Relaxed point defects in CaNi4Si (Cmmm)

Each is one defect in a periodic cell, named by the atoms that it adds and removes. Nearby atoms may have rearranged, and its site needn't be the most stable one. Unless it was free, the lattice is the bulk crystal's, which may come from another functional.

One interstitial B atom (BCa8Ni32Si8), relaxed in r2SCAN with the lattice free:
49
Lattice="-5.1449 -0.0288 -7.7211 5.1449 0.0288 -7.7211 5.0986 -8.2014 0" pbc="T T T"
Ni 3.826 -6.165 -13.573
Ni 1.276 -2.064 -13.528
Ni 2.584 -6.949 -11.616
Ni 5.068 -5.381 -11.616
Ca 2.537 -4.114 -11.606
Ni -0.037 -2.83 -11.615
Ni 2.59 -1.299 -11.615
Ca 0.016 -0.015 -11.606
Ni 1.304 -6.166 -9.727
Ni 3.826 -6.165 -9.662
Ni 6.348 -6.164 -9.727
Si 0.018 -4.099 -9.692
Si 5.125 -4.103 -9.674
Ni -1.29 -2.086 -9.663
Ni 1.276 -2.064 -9.686
Ni 3.842 -2.043 -9.663
Si -2.572 -0.026 -9.674
Si 2.534 -0.03 -9.692
Ni 7.401 -6.997 -7.739
Ni 2.474 -6.913 -7.739
Ni 5.177 -5.417 -7.739
Ni 0.25 -5.334 -7.739
Ca 2.66 -4.075 -7.739
Ca -2.621 -4.031 -7.739
Ni 0.035 -2.836 -7.739
Ni 5.129 -2.832 -7.739
Ni -2.576 -1.296 -7.739
Ni 2.518 -1.293 -7.739
Ca -0.107 -0.054 -7.739
Ca 5.174 -0.098 -7.739
Ni 1.304 -6.166 -5.752
Ni 3.826 -6.165 -5.816
Ni 6.348 -6.164 -5.752
Si 0.018 -4.099 -5.786
Si 5.125 -4.103 -5.804
Ni -1.29 -2.086 -5.816
Ni 1.276 -2.064 -5.792
Ni 3.842 -2.043 -5.816
Si -2.572 -0.026 -5.804
Si 2.534 -0.03 -5.786
Ni 2.584 -6.949 -3.862
Ni 5.068 -5.381 -3.862
Ca 2.537 -4.114 -3.872
Ni -0.037 -2.83 -3.863
Ni 2.59 -1.299 -3.863
Ca 0.016 -0.015 -3.872
Ni 3.826 -6.165 -1.905
Ni 1.276 -2.064 -1.95
B 3.826 -6.165 -0.018
